Relaxed crystal structures

Sr4Au3 (I-43d), relaxed in r2SCAN:
{"group": "I-43d", "cell": {"a": 9.616}, "sites": [["Sr", "16c", 0.0655, 0.0655, 0.0655], ["Au", "12a", 0.375, 0, 0.25]]}

SrAu (Fm-3m), relaxed in r2SCAN:
{"group": "Fm-3m", "cell": {"a": 6.349}, "sites": [["Sr", "4a", 0, 0, 0], ["Au", "4b", 0.5, 0.5, 0.5]]}

Sr3Au4 (R-3), relaxed in PBEsol:
{"group": "R-3", "cell": {"a": 14.264, "c": 6.142}, "sites": [["Sr", "18f", 0.047, 0.2081, 0.2398], ["Au", "18f", 0.2833, 0.2251, 0.273], ["Au", "3b", 0, 0, 0.5], ["Au", "3a", 0, 0, 0]]}

Sr3Au2 (R-3), relaxed in PBEsol:
{"group": "R-3", "cell": {"a": 9.55, "c": 18.193}, "sites": [["Sr", "3a", 0, 0, 0], ["Sr", "6c", 0, 0, 0.2011], ["Sr", "18f", 0.321, 0.404, 0.0731], ["Au", "18f", 0.3094, 0.0563, 0.1002]]}

Sr5Au4 (P21/c), relaxed in PBEsol:
{"group": "P2_1/c", "cell": {"a": 8.331, "b": 8.302, "c": 8.212, "beta": 107.39}, "sites": [["Sr", "2a", 0, 0, 0], ["Sr", "4e", 0.2595, 0.1717, 0.7474], ["Sr", "4e", 0.2991, 0.8201, 0.4141], ["Au", "4e", -0.0069, 0.3764, 0.8774], ["Au", "4e", 0.4098, 0.0251, 0.1228]]}

SrAu (Pm-3m), relaxed in PBEsol:
{"group": "Pm-3m", "cell": {"a": 3.757}, "sites": [["Sr", "1a", 0, 0, 0], ["Au", "1b", 0.5, 0.5, 0.5]]}

SrAu (Pnma), relaxed in PBEsol:
{"group": "Pnma", "cell": {"a": 7.912, "b": 4.683, "c": 6.11}, "sites": [["Sr", "4c", 0.1807, 0.25, 0.1333], ["Au", "4c", 0.0379, 0.25, 0.6316]]}

Sr5Au4 (P21/c), relaxed in r2SCAN:
{"group": "P2_1/c", "cell": {"a": 8.434, "b": 8.37, "c": 8.376, "beta": 106.89}, "sites": [["Sr", "2a", 0, 0, 0], ["Sr", "4e", 0.2621, 0.1713, 0.7462], ["Sr", "4e", 0.296, 0.8196, 0.4073], ["Au", "4e", -0.0051, 0.3772, 0.8782], ["Au", "4e", 0.4051, 0.022, 0.1177]]}
